Relaxed surfaces of AuCa17ReMo5O36 (P1)

Miller indices refer to the conventional cell with roughly a = 9.3 Å, b = 9.4 Å, c = 11.0 Å, alpha = 89.8°, beta = 90.0°, gamma = 119.8°. A slab's termination, or an adsorbate's site, needn't be the most stable one. Unless it was free, the lattice is the bulk crystal's, which may come from another functional.

A (1-20) slab (3 Au, 51 Ca, 15 Mo, 108 O and 3 Re atoms), relaxed in r2SCAN with the first 70 atoms held:
180
Lattice="11.0175 0 0 0.0328 16.1833 0 0 0 29.1367" pbc="T T F"
O 0.866 13.158 11.937
O 8.174 2.543 12.195
O 2.582 2.552 12.204
Ca 1.456 4.653 12.221
O 4.687 7.931 12.239
O 9.92 7.934 12.269
Ca 8.779 10.007 12.335
O 6.256 13.323 12.259
Ca 5.128 15.385 12.337
O 2.894 14.72 12.696
O 4.91 4.011 12.796
O 10.288 4.035 12.781
O 6.638 9.51 12.829
O 8.525 14.76 12.834
Ca 1.415 0.564 12.907
Ca 8.795 5.946 12.925
O 1.048 9.393 12.908
Ca 5.106 11.367 12.91
O 2.883 11.945 13.095
O 10.282 1.26 13.2
O 4.844 1.352 13.184
O 8.554 12.119 13.229
O 1.035 6.705 13.271
O 6.691 6.67 13.259
Mo 1.748 13.462 13.573
Mo 3.76 2.841 13.701
Mo 9.236 2.773 13.794
Re 0.044 8.148 13.759
Mo 5.601 8.18 13.812
Mo 7.392 13.553 13.796
O 0.494 14.74 13.974
O 2.575 4.222 14.265
O 8.19 4.272 14.424
O 9.9 9.562 14.377
O 4.53 9.671 14.442
O 6.288 15.024 14.37
Ca 2.345 10.322 14.645
O 2.566 1.598 14.701
Ca 6.013 4.993 14.68
O 9.886 6.988 14.749
O 0.871 12.195 14.744
O 6.222 12.365 14.738
Ca 9.59 15.753 14.659
O 8.157 1.504 14.792
O 4.535 6.897 14.817
Ca 2.362 6.32 15.166
Ca 9.682 11.727 15.248
Ca 5.967 0.981 15.259
O 4.832 3.029 15.292
O 1.145 8.359 15.306
O 2.889 13.827 15.337
O 8.528 13.77 15.346
Au 2.796 15.879 15.327
O 10.276 2.98 15.398
O 6.659 8.412 15.452
Ca 1.48 3.018 16.038
Ca 9.649 5.154 16.147
Ca 8.806 8.535 16.145
Ca 6.043 10.542 16.116
Ca 5.113 13.974 16.087
O 0.874 5.131 16.632
O 2.623 10.708 16.898
O 8.215 10.699 16.889
Ca 1.496 12.809 16.916
O 4.728 16.087 16.933
Ca 8.787 1.98 17.029
O 6.264 5.296 16.953
Ca 5.136 7.358 17.031
O 9.961 16.09 16.963
O 2.902 6.693 17.39
O 2.532 10.587 7.465
O 6.135 5.149 7.568
O 9.812 15.955 7.607
Ca 5.066 7.123 7.812
Ca 1.245 12.387 7.794
Ca 8.588 1.719 7.852
O 2.893 6.561 7.895
O 6.399 1.244 8.011
O 10.043 11.994 7.976
O 1.019 1.132 8.141
O 8.361 6.617 8.114
Ca 1.531 8.562 8.114
O 4.887 12.049 8.051
Ca 5.093 3.261 8.285
Ca 8.813 13.964 8.297
O 2.875 3.984 8.444
O 4.741 9.274 8.48
O 0.946 14.606 8.505
O 8.383 3.812 8.561
O 10.433 9.446 8.596
O 6.715 14.846 8.585
O 0.515 6.444 8.839
Mo 3.851 10.849 8.799
Mo 7.418 5.362 8.931
Re 0.046 16.133 8.975
Mo 2.034 5.461 9.146
Mo 5.741 0.07 9.318
Mo 9.455 10.817 9.33
O 2.535 12.216 9.54
O 4.398 1.398 9.581
O 9.87 1.409 9.656
O 6.193 6.875 9.664
O 8.188 12.256 9.713
Ca 9.618 7.485 9.79
Ca 2.203 2.201 9.884
O 2.381 9.553 9.909
Ca 5.965 12.951 9.921
O 6.095 4.171 10.039
O 8.209 9.595 9.975
O 4.565 14.978 10.022
O 9.841 14.981 10.047
O 0.884 4.169 10.063
Ca 9.649 3.617 10.544
O 4.77 11.025 10.531
Ca 2.333 14.297 10.465
O 1.069 0.159 10.554
O 8.492 5.613 10.587
Ca 5.942 8.994 10.552
Au 2.728 7.748 10.663
O 6.683 0.373 10.81
O 2.983 5.689 10.762
O 10.39 11.098 10.817
Ca 1.687 11.034 11.385
Ca 8.93 0.412 11.521
Ca 6.043 2.533 11.543
Ca 5.321 5.831 11.458
Ca 9.675 13.278 11.579
O 4.978 12.158 17.421
O 10.292 12.229 17.443
O 1.157 1.318 17.511
O 6.615 1.513 17.481
O 2.906 3.771 17.494
O 8.601 6.737 17.522
Ca 5.15 3.323 17.62
Ca 8.838 14.086 17.642
Ca 1.521 8.702 17.674
O 10.307 9.313 17.811
O 6.675 14.712 17.846
O 8.537 4.089 17.916
O 4.926 9.485 17.865
O 1.117 14.849 17.965
Mo 1.928 5.283 18.328
Re 0.135 0.143 18.42
Mo 3.786 10.962 18.424
Mo 5.591 0.043 18.545
Mo 7.44 5.551 18.518
Mo 9.259 10.824 18.525
O 2.722 12.491 18.926
O 9.989 1.558 18.987
O 6.273 6.994 19.025
O 0.716 4.143 19.136
O 4.567 1.591 19.248
Ca 2.385 2.364 19.247
O 0.915 6.886 19.172
O 8.276 12.37 19.228
Ca 9.722 7.675 19.318
O 2.596 9.86 19.314
Ca 6.009 13.059 19.25
O 9.982 15.127 19.448
O 6.273 4.345 19.493
O 8.228 9.605 19.459
O 4.638 15.014 19.545
O 3.163 4.827 19.64
O 6.925 0.287 19.884
O 1.171 0.419 19.937
Ca 5.865 9.118 19.949
O 10.569 11.032 19.87
O 4.891 11.197 19.946
Ca 2.39 14.528 19.944
Ca 9.633 3.743 19.955
O 8.552 5.81 19.986
Au 2.539 7.533 20.408
Ca 6.395 2.373 20.537
Ca 4.903 5.914 20.49
Ca 10.136 13.153 20.483
Ca 8.963 0.555 20.705
Ca 1.674 11.318 20.678
O 4.371 7.924 21.163
O 1.105 13.307 21.241
O 8.394 2.517 21.285

A (1-20) slab (3 Au, 51 Ca, 15 Mo, 108 O and 3 Re atoms), relaxed in r2SCAN with the first 69 atoms held:
180
Lattice="11.0175 0 0 0.0328 16.1833 0 0 0 28.8452" pbc="T T F"
O 0.866 13.158 11.947
O 8.174 2.543 12.204
O 2.582 2.552 12.214
Ca 1.456 4.653 12.231
O 4.687 7.931 12.248
O 9.92 7.934 12.278
Ca 8.779 10.007 12.345
O 6.256 13.323 12.268
Ca 5.128 15.385 12.346
O 2.894 14.72 12.705
O 4.91 4.011 12.806
O 10.288 4.035 12.791
O 6.638 9.51 12.839
O 8.525 14.76 12.843
Ca 1.415 0.564 12.917
Ca 8.795 5.946 12.935
O 1.048 9.393 12.918
Ca 5.106 11.367 12.919
O 2.883 11.945 13.104
O 10.282 1.26 13.21
O 4.844 1.352 13.194
O 8.554 12.119 13.238
O 1.035 6.705 13.28
O 6.691 6.67 13.269
Mo 1.748 13.462 13.582
Mo 3.76 2.841 13.711
Mo 9.236 2.773 13.803
Re 0.044 8.148 13.769
Mo 5.601 8.18 13.821
Mo 7.392 13.553 13.805
O 0.494 14.74 13.984
O 2.575 4.222 14.275
O 8.19 4.272 14.433
O 9.9 9.562 14.386
O 6.288 15.024 14.379
O 4.53 9.671 14.451
O 2.566 1.598 14.711
Ca 6.013 4.993 14.689
Ca 2.345 10.322 14.655
O 6.222 12.365 14.748
Ca 9.59 15.753 14.668
O 8.157 1.504 14.802
O 4.535 6.897 14.827
O 9.886 6.988 14.758
O 0.871 12.195 14.753
Ca 2.362 6.32 15.175
Ca 5.967 0.981 15.268
O 4.832 3.029 15.301
O 1.145 8.359 15.315
Ca 9.682 11.727 15.258
O 2.889 13.827 15.346
Au 2.796 15.879 15.337
O 10.276 2.98 15.407
O 8.528 13.77 15.355
O 6.659 8.412 15.461
Ca 1.48 3.018 16.047
Ca 6.043 10.542 16.126
Ca 5.113 13.974 16.096
Ca 9.649 5.154 16.156
Ca 8.806 8.535 16.155
O 0.874 5.131 16.641
O 2.623 10.708 16.908
O 8.215 10.699 16.898
Ca 1.496 12.809 16.925
O 4.728 16.087 16.942
Ca 8.787 1.98 17.039
O 6.264 5.296 16.962
Ca 5.136 7.358 17.04
O 9.961 16.09 16.972
O 6.167 5.155 7.586
O 2.533 10.58 7.553
O 9.833 15.947 7.641
O 4.304 15.949 7.739
Ca 5.209 7.222 7.767
O 8.052 10.475 7.766
Ca 1.303 12.464 7.787
Ca 8.567 1.692 7.886
O 3.035 6.643 8.098
O 8.359 6.641 8.127
O 4.859 12.091 8.077
O 0.954 1.201 8.183
O 6.45 1.407 8.177
Ca 1.522 8.614 8.154
O 10.21 12.141 8.171
Ca 5.09 3.234 8.283
Ca 8.794 13.953 8.305
O 2.812 4.011 8.359
O 8.48 3.856 8.544
O 4.743 9.307 8.527
O 1.016 14.676 8.535
O 6.75 14.895 8.633
O 10.497 9.434 8.68
O 0.577 6.428 8.833
Mo 7.462 5.341 8.916
Mo 3.871 10.897 8.859
Mo 9.193 10.754 9.015
Re 0.045 16.139 9.006
Mo 5.45 16.18 8.991
Mo 2.071 5.45 9.158
O 2.534 12.209 9.6
O 9.847 1.42 9.709
O 6.207 6.917 9.667
O 4.403 1.589 9.783
Ca 2.233 2.156 9.834
Ca 9.571 7.592 9.781
O 8.153 12.321 9.793
Ca 5.985 13.056 9.9
O 6.151 4.201 10.033
O 2.429 9.534 10.025
O 0.93 4.169 10.138
O 9.877 14.994 10.07
O 8.258 9.443 10.204
O 4.549 14.898 10.199
Ca 2.393 14.337 10.417
Ca 9.691 3.61 10.501
Ca 6.059 9.061 10.452
O 1.105 0.192 10.598
O 8.509 5.616 10.629
O 4.814 11.05 10.576
O 3.005 5.691 10.819
Au 2.803 7.768 10.764
O 6.546 0.286 10.889
O 10.224 11.044 10.899
Ca 5.971 2.382 11.342
Ca 1.416 11.043 11.267
Ca 8.711 0.352 11.388
Ca 5.371 5.812 11.369
Ca 9.625 13.153 11.412
Ca 5.07 3.284 17.533
O 2.88 6.712 17.459
O 4.968 12.168 17.541
O 1.041 1.384 17.62
O 8.492 6.747 17.585
Ca 1.408 8.713 17.551
O 10.288 12.211 17.591
Ca 8.781 14.045 17.561
O 6.586 1.476 17.723
O 2.908 3.929 17.862
O 8.552 4.09 17.943
O 10.258 9.317 17.871
O 4.887 9.5 17.87
O 6.664 14.722 17.991
O 1.093 14.85 18.032
Mo 1.741 5.428 18.27
Re 0.071 0.111 18.44
Mo 3.789 11.013 18.381
Mo 7.408 5.516 18.484
Mo 9.246 10.838 18.506
Mo 5.568 16.177 18.535
O 0.549 6.755 18.809
O 2.635 12.381 18.978
O 9.84 1.599 19.125
O 6.228 6.978 19.164
O 4.403 1.547 19.275
Ca 2.254 2.284 19.333
O 8.199 12.337 19.26
O 0.907 4.158 19.431
Ca 9.553 7.709 19.368
O 2.619 9.695 19.448
Ca 5.995 13.076 19.406
O 9.856 15.086 19.429
O 6.168 4.256 19.472
O 8.189 9.582 19.493
O 4.565 14.97 19.565
Ca 6.038 9.233 19.735
Ca 9.817 3.849 19.769
O 1.046 0.369 20.02
O 8.496 5.706 20.034
O 2.975 5.814 20.05
O 10.498 10.968 19.96
O 4.854 11.145 19.983
Ca 2.327 14.52 20.011
O 6.787 0.312 20.14
Au 2.95 7.819 20.068
Ca 6.039 2.288 20.467
Ca 10.099 13.108 20.451
Ca 8.856 0.379 20.627
Ca 5.041 5.773 20.562
Ca 1.586 11.243 20.702
O 1.061 13.25 21.264

A (10-2) slab (3 Au, 51 Ca, 15 Mo, 108 O and 3 Re atoms), relaxed in r2SCAN with the first 72 atoms held:
180
Lattice="9.3892 0 0 0.1646 19.5585 0 0 0 28.7017" pbc="T T F"
Ca 8.699 12.88 11.907
Ca 8.719 19.349 11.867
Ca 8.631 6.268 11.979
O 8.563 16.945 12.022
O 3.81 0.495 12.111
O 8.478 3.882 12.053
Ca 2.442 5.127 12.141
O 3.854 7.001 12.1
O 8.583 10.503 12.076
O 3.956 13.537 12.068
Ca 2.61 18.11 12.142
Ca 2.606 11.763 12.184
Au 3.355 15.226 12.98
Ca 2.458 1.913 13.3
O 5.756 3.074 13.348
Ca 2.483 8.397 13.342
O 1.232 19.526 13.307
O 1.086 6.476 13.397
O 5.86 9.654 13.402
O 1.066 12.905 13.482
O 6.002 16.218 13.518
Ca 5.658 0.678 13.573
Ca 5.697 7.235 13.566
Ca 5.77 13.731 13.579
O 7.975 0.757 13.953
O 3.148 4.016 13.978
O 7.977 7.318 13.98
O 3.258 10.541 14.036
O 8.072 13.835 14.011
Ca 8.233 16.205 14.147
O 3.373 16.977 14.056
Ca 8.03 3.089 14.164
Ca 8.096 9.655 14.171
Mo 0.185 0.297 14.927
O 0.716 2.134 14.86
O 5.364 5.457 14.904
O 0.727 8.68 14.86
O 4.152 1.771 15.021
Mo 4.797 3.6 14.965
Mo 0.146 6.846 15.023
O 4.225 8.293 15.024
Mo 4.87 10.115 14.993
O 5.479 11.949 14.97
Re 0.238 13.378 15.022
O 0.741 15.125 15.006
O 8.947 5.014 15.117
O 9.162 18.053 15.139
O 5.641 18.511 15.091
O 8.996 11.561 15.196
Mo 5.148 16.623 15.183
O 4.736 14.864 15.507
O 6.378 3.28 15.842
Ca 1.592 4.047 15.849
Ca 1.648 10.546 15.849
Ca 1.816 17.05 15.798
O 6.478 9.696 15.982
O 1.856 19.42 16.045
O 1.692 6.385 16.073
O 1.737 12.902 16.068
O 6.792 16.365 16.064
Ca 3.97 6.476 16.424
Ca 3.951 0.006 16.465
Ca 4.047 12.953 16.537
O 8.597 0.664 16.625
O 3.815 4.072 16.579
O 3.894 10.567 16.61
O 3.999 17.188 16.634
Ca 7.251 5.237 16.7
O 8.615 7.18 16.669
Ca 7.248 11.812 16.699
O 8.66 13.687 16.658
Ca 7.412 18.448 16.742
O 8.75 6.91 7.486
O 8.443 0.387 7.742
Ca 7.521 11.551 7.748
O 8.652 13.275 7.767
Ca 7.467 18.232 7.811
Ca 7.4 5.404 8.006
Au 8.007 8.606 8.246
O 5.865 12.73 8.752
O 5.841 19.329 8.841
Ca 0.862 0.589 8.925
O 1.078 2.994 8.924
O 5.567 6.203 8.877
O 1.185 15.957 8.88
Ca 7.152 1.6 9.041
O 1.221 9.536 9.021
Ca 1.021 13.557 9.003
Ca 7.36 14.583 8.979
Ca 0.986 7.133 9.065
O 7.798 3.778 9.426
O 3.314 13.629 9.43
O 7.859 16.762 9.365
O 3.119 0.667 9.474
O 3.209 7.194 9.539
O 7.934 10.25 9.477
Ca 3.22 2.935 9.764
Ca 3.355 9.49 9.753
Ca 3.321 15.886 9.82
O 5.44 14.993 10.219
O 5.253 2.025 10.251
Mo 4.896 13.132 10.255
O 0.657 18.338 10.27
Mo 4.655 0.135 10.371
Mo 0.099 3.431 10.442
O 0.612 5.289 10.374
Re 4.773 6.699 10.408
O 5.314 8.447 10.4
Mo 0.205 16.49 10.381
O 8.883 1.614 10.542
O 0.83 11.811 10.519
O 8.99 14.627 10.528
O 4.272 17.854 10.536
O 4.152 4.863 10.608
Mo 0.334 9.941 10.617
O 4.325 11.333 10.581
O 9.245 8.166 10.86
Ca 6.388 10.378 11.242
Ca 6.195 3.866 11.301
Ca 6.345 16.933 11.28
O 6.436 12.754 11.445
O 1.711 16.204 11.384
O 1.688 3.058 11.467
O 6.302 6.218 11.462
O 6.441 19.289 11.46
O 1.957 9.655 11.552
Au 7.885 2.285 17.588
O 5.915 6.798 17.751
Ca 7.342 8.692 17.833
O 5.972 13.331 17.858
Ca 7.422 15.211 17.862
O 5.781 0.244 17.952
O 1.182 9.798 17.966
O 1.249 16.298 17.95
Ca 1.018 0.966 18.092
O 1.286 3.323 18.132
Ca 1.07 7.419 18.098
Ca 1.122 13.951 18.118
O 3.383 0.946 18.617
O 7.543 3.997 18.569
O 3.4 7.452 18.637
O 7.733 10.732 18.584
O 3.434 14.037 18.645
O 7.82 17.244 18.635
Ca 3.433 3.409 18.801
Ca 3.375 9.858 18.846
Ca 3.43 16.418 18.841
O 0.487 5.629 19.293
Mo 5.092 6.94 19.338
O 0.644 12.109 19.336
O 0.731 18.616 19.286
Mo 5.103 13.51 19.411
Re 4.974 0.459 19.492
O 4.494 5.234 19.621
O 8.904 8.49 19.585
O 4.439 11.813 19.645
O 8.973 14.978 19.592
O 5.378 8.789 19.672
Mo 0.276 10.301 19.684
O 5.395 15.369 19.712
Mo 0.354 16.826 19.658
Mo 0.488 3.82 19.879
O 4.422 18.441 19.965
O 0.047 1.992 20.077
O 5.024 2.138 20.151
Ca 6.458 4.103 20.395
Ca 6.446 10.706 20.36
Ca 6.581 17.203 20.419
O 6.434 0.029 20.53
O 1.745 9.856 20.546
O 1.824 16.373 20.522
O 6.431 6.536 20.573
O 2.017 3.804 20.697
O 6.412 13.103 20.667
Ca 8.693 0.072 20.799
Ca 8.648 6.632 20.81
Ca 8.678 13.112 20.782
O 8.58 10.843 21.128
O 8.705 17.357 21.148
O 8.607 4.369 21.165

A (110) slab (3 Au, 51 Ca, 15 Mo, 108 O and 3 Re atoms), relaxed in r2SCAN with the first 85 atoms held:
180
Lattice="11.0175 0 0 0.0568 16.1462 0 0 0 30.614" pbc="T T F"
O 0.792 3.867 11.866
O 0.954 0.166 12.137
Ca 9.567 3.433 12.082
O 8.48 5.502 12.14
Ca 5.969 8.792 12.103
O 4.811 10.835 12.143
O 6.609 0.173 12.173
O 10.249 10.893 12.215
O 2.809 5.47 12.358
Au 2.73 13.514 12.539
Ca 5.931 2.232 12.941
Ca 8.713 0.236 12.967
Ca 5.032 5.591 12.952
Ca 2.272 7.616 13.014
Ca 1.382 10.979 12.966
Ca 9.524 12.992 12.976
O 8.108 2.362 13.694
O 4.456 7.757 13.682
O 2.493 2.248 13.816
O 9.826 7.754 13.808
Ca 8.733 9.799 13.84
O 6.222 13.097 13.753
Ca 5.047 15.108 13.829
Ca 1.399 4.383 13.999
O 0.429 12.891 14.194
O 10.194 3.843 14.345
O 6.586 9.254 14.285
O 2.823 14.526 14.324
Ca 1.374 0.255 14.44
O 4.751 3.727 14.354
Ca 8.705 5.755 14.419
O 1.071 9.152 14.403
Ca 5.063 11.147 14.432
O 8.462 14.562 14.369
O 6.564 6.429 14.611
O 10.207 1.045 14.705
O 4.829 1.07 14.718
O 0.974 6.556 14.674
O 8.459 11.886 14.735
O 2.828 11.785 14.837
Mo 3.678 2.431 15.296
Mo 9.154 2.545 15.31
Mo 5.527 7.937 15.29
Re 10.987 7.907 15.344
Mo 7.326 13.316 15.317
Mo 1.683 13.166 15.505
O 2.484 3.912 15.891
O 8.075 4.037 15.928
O 9.812 9.338 15.872
O 4.461 9.442 15.918
O 6.156 14.719 15.892
O 0.805 14.807 16.037
Ca 5.886 4.7 16.156
Ca 9.616 15.476 16.198
O 2.501 1.267 16.28
O 8.092 1.263 16.293
O 4.613 6.687 16.277
O 9.847 6.712 16.26
Ca 2.289 10.028 16.25
O 6.191 12.088 16.269
O 0.8 11.888 16.571
Ca 5.92 0.666 16.807
O 4.763 2.709 16.848
O 0.962 8.187 16.842
Ca 9.575 11.454 16.787
O 8.488 13.523 16.845
O 10.2 2.768 16.92
O 6.617 8.194 16.878
O 2.817 13.491 17.063
Au 2.681 5.388 17.244
Ca 5.939 10.253 17.646
Ca 1.333 2.853 17.671
Ca 9.475 4.867 17.681
Ca 8.721 8.257 17.672
Ca 5.04 13.612 17.657
Ca 2.28 15.637 17.719
O 8.116 10.383 18.399
O 4.464 15.778 18.387
Ca 8.684 1.674 18.544
O 6.173 4.972 18.458
Ca 4.998 6.983 18.534
O 2.501 10.269 18.521
O 9.834 15.775 18.513
Ca 1.406 12.404 18.703
O 0.38 4.765 18.899
O 9.988 2.872 7.854
Ca 9.435 4.841 8.433
Ca 0.982 2.934 8.556
Ca 8.65 1.621 9.1
O 6.089 5.05 9.113
O 9.867 15.821 9.146
O 6.197 1.127 9.225
O 2.414 10.353 9.183
O 0.418 4.971 9.406
Ca 4.859 6.902 9.399
Ca 1.381 12.385 9.364
O 10.141 11.82 9.478
O 1.068 1.066 9.738
O 8.36 6.423 9.654
O 2.739 6.457 9.727
O 4.608 11.835 9.682
Ca 8.944 13.852 9.732
Ca 5.027 3.12 9.793
Ca 1.439 8.413 9.885
O 2.759 3.737 9.99
O 10.241 9.202 9.957
O 0.878 14.52 10.021
O 6.914 14.737 10.045
O 8.293 3.74 10.085
O 4.738 9.043 10.07
Mo 3.753 10.513 10.508
Mo 7.274 5.259 10.612
Re 11.07 15.996 10.593
Mo 5.789 16.099 10.584
Mo 9.357 10.627 10.697
Mo 1.713 5.213 10.77
O 4.476 14.947 10.856
O 8.065 12.019 10.985
O 9.743 1.265 11.149
O 4.539 1.452 11.23
O 6.101 6.681 11.238
O 2.384 12.053 11.209
Ca 5.843 12.811 11.278
O 0.716 6.768 11.362
Ca 9.539 7.39 11.408
O 8.144 9.398 11.48
Ca 2.304 1.979 11.554
O 6.094 4.042 11.597
O 2.437 9.399 11.636
O 9.839 14.776 11.609
O 6.459 1.209 18.957
O 2.754 6.407 18.996
O 8.494 6.468 19.038
O 4.803 11.764 19.024
O 1.108 1.014 19.093
Ca 4.946 3.126 19.123
Ca 1.399 8.248 19.128
O 10.231 11.813 19.237
Ca 8.695 13.858 19.234
O 8.428 3.778 19.443
O 4.932 9.119 19.419
O 6.467 14.409 19.416
O 1.005 14.573 19.351
O 2.695 3.591 19.539
O 10.212 9.103 19.453
Mo 9.017 10.574 19.932
Mo 7.338 5.229 20.013
Mo 5.536 16.045 20.011
Mo 3.656 10.412 20.068
Re 11.042 15.922 20.067
Mo 1.597 4.975 20.314
O 9.86 1.291 20.507
O 6.239 6.708 20.524
O 8.039 11.965 20.634
O 4.524 1.498 20.719
O 2.427 11.822 20.655
Ca 5.86 12.647 20.8
Ca 2.259 1.842 20.91
O 0.744 6.642 20.885
Ca 9.57 7.354 20.859
O 2.63 9.118 20.87
O 9.885 14.801 20.949
O 6.15 4.049 20.992
Au 3.172 13.592 21.053
O 4.38 15.126 21.12
O 8.382 9.393 21.223
O 6.796 0.048 21.36
O 0.845 3.758 21.445
O 0.922 0.102 21.55
Ca 9.563 3.41 21.489
O 8.445 5.473 21.509
Ca 5.945 8.8 21.546
O 4.809 10.778 21.495
O 2.993 5.405 21.556
Ca 6.283 2.12 22.094
Ca 5.096 5.666 22.188
Ca 8.836 0.231 22.258
Ca 2.547 7.483 22.296
O 8.292 2.207 22.817
O 4.627 7.614 22.839

A (1-12) slab (3 Au, 51 Ca, 15 Mo, 108 O and 3 Re atoms), relaxed in r2SCAN with the first 60 atoms held:
180
Lattice="9.4104 0 0 0.1312 19.5146 0 0 0 27.5497" pbc="T T F"
O 0.867 0.039 12.15
Ca 2.301 4.62 12.105
O 5.941 10.025 12.138
Ca 2.344 11.129 12.073
O 0.966 13.107 12.135
Ca 2.373 17.637 12.068
O 5.618 3.399 12.201
O 0.901 6.54 12.155
Ca 5.538 5.823 12.328
Ca 5.635 12.402 12.322
Ca 5.583 18.832 12.304
O 3.555 9.004 12.371
O 5.688 16.472 12.369
O 7.849 5.683 12.699
O 7.901 12.307 12.655
O 7.881 18.753 12.718
O 3.007 2.517 12.806
O 3.082 15.516 12.815
Ca 7.862 3.377 12.943
Ca 7.94 16.429 12.875
Ca 8.065 9.925 12.95
O 0.484 4.351 13.597
Mo 4.857 9.471 13.575
O 0.548 10.912 13.603
O 0.591 17.36 13.595
O 5.222 1.097 13.742
O 4.199 11.261 13.741
Mo 4.616 2.941 13.79
O 4.023 4.778 13.813
Re 9.377 6.198 13.761
O 5.375 7.617 13.777
O 8.718 7.885 13.826
Mo 9.374 12.811 13.753
O 5.299 14.11 13.787
Mo 4.684 15.958 13.817
O 4.017 17.792 13.822
Mo 9.438 19.181 13.769
O 8.736 1.49 13.898
O 8.806 14.588 13.935
Ca 1.377 2.461 14.599
Au 1.883 9.792 14.608
Ca 1.485 15.521 14.632
O 6.406 9.829 14.712
O 6.219 3.334 14.797
O 1.457 6.513 14.753
O 1.507 13.18 14.822
O 1.416 0.138 14.862
O 6.263 16.347 14.879
Ca 3.691 0.039 15.213
Ca 3.757 6.661 15.173
Ca 3.792 13.047 15.228
O 3.656 8.995 15.271
Ca 6.96 1.185 15.383
O 3.632 2.458 15.37
O 8.418 5.792 15.362
O 8.413 12.348 15.359
O 3.659 15.47 15.423
O 8.472 18.795 15.4
Ca 7.041 7.747 15.479
Ca 7.011 14.257 15.482
O 5.563 13.106 7.6
O 1.465 16.678 7.642
O 5.822 0.153 7.666
O 1.027 3.606 7.708
O 5.735 6.618 7.67
O 1.022 10.123 7.673
O 8.394 15.771 7.68
Ca 7.168 17.732 7.711
Ca 7.019 4.811 7.86
Ca 1.025 12.421 7.943
Ca 1.236 19.006 7.872
Ca 0.984 5.909 7.952
Ca 7.031 11.432 7.995
O 3.38 18.92 8.078
O 7.831 2.752 8.236
O 3.137 5.852 8.167
O 7.809 9.352 8.252
O 3.144 12.296 8.254
Ca 3.159 10.052 8.558
Ca 3.152 3.649 8.657
Ca 3.412 16.718 8.807
Mo 0.261 16.083 8.904
O 5.197 10.92 9.035
O 5.423 17.5 9
O 9.008 18.023 8.99
Mo 4.721 0 9.075
O 5.264 4.444 9.074
Mo 4.681 6.396 9.115
O 0.608 7.762 9.126
Re 4.678 12.916 9.144
O 0.767 14.283 9.135
O 0.63 1.235 9.172
Mo 9.389 3.015 9.176
O 8.784 5.023 9.198
Mo 9.4 9.556 9.162
O 8.862 11.572 9.23
O 4.092 1.729 9.343
O 4.078 8.16 9.314
O 4.068 14.598 9.292
Ca 6.155 2.634 10.127
Ca 6.142 9.105 10.076
O 6.249 13.059 10.108
Au 6.73 16.412 10.088
O 1.596 9.994 10.248
O 1.701 16.508 10.233
O 6.186 0.329 10.313
O 1.566 3.488 10.277
O 6.205 6.803 10.304
Ca 8.465 0.119 10.658
Ca 8.466 6.711 10.696
Ca 8.532 13.335 10.661
O 8.52 15.663 10.677
O 3.816 18.921 10.73
O 8.4 2.643 10.792
O 3.711 5.923 10.817
O 8.441 9.139 10.78
O 3.794 12.486 10.824
Ca 2.355 7.83 10.904
Ca 2.342 1.343 10.979
Ca 2.405 14.404 10.994
Ca 6.98 10.993 16.594
Ca 6.99 17.466 16.621
O 1.057 3.39 16.661
Ca 6.861 4.498 16.657
O 5.554 6.43 16.669
O 5.611 12.893 16.677
O 0.912 16.245 16.758
Ca 0.856 5.836 16.903
Ca 0.822 12.14 16.861
Ca 0.93 18.632 16.85
O 5.849 19.486 16.973
O 8.014 2.277 17.062
O 0.96 9.683 17.121
O 3.241 18.514 17.119
O 3.113 5.602 17.176
Ca 3.228 9.825 17.34
O 3.095 12.119 17.25
O 7.732 15.385 17.331
O 7.716 8.862 17.355
Ca 3.237 3.256 17.508
Ca 3.183 16.261 17.484
O 0.476 0.905 18.243
Mo 0.044 2.906 18.167
O 8.757 4.664 18.229
O 5.247 10.702 18.166
O 5.224 17.217 18.189
O 5.084 4.231 18.331
O 0.51 13.834 18.334
O 3.805 1.198 18.402
Mo 4.498 6.115 18.421
O 8.583 11.142 18.434
Mo 4.686 12.491 18.418
Mo 9.317 15.93 18.418
O 8.696 17.694 18.356
O 3.974 8.006 18.482
O 4.099 14.427 18.473
Re 4.607 18.997 18.506
Ca 7.654 0.508 18.65
O 0.552 7.36 18.56
Mo 9.269 9.388 18.584
Ca 6.133 8.79 18.959
Ca 6.152 15.318 18.992
O 1.552 3.045 19.22
O 6.097 6.537 19.288
O 1.5 16.089 19.305
Au 6.499 3.286 19.402
O 6.196 13.066 19.357
Ca 8.257 6.398 19.62
Ca 8.341 13.001 19.605
Ca 2.292 13.987 19.612
O 5.92 19.316 19.652
Ca 2.024 0.946 19.767
O 8.287 2.431 19.756
O 1.219 9.696 19.755
O 3.399 18.567 19.753
O 3.459 5.856 19.859
Ca 2.254 7.729 19.877
O 3.638 12.212 19.851
O 8.312 15.307 19.87
O 8.139 8.665 19.955
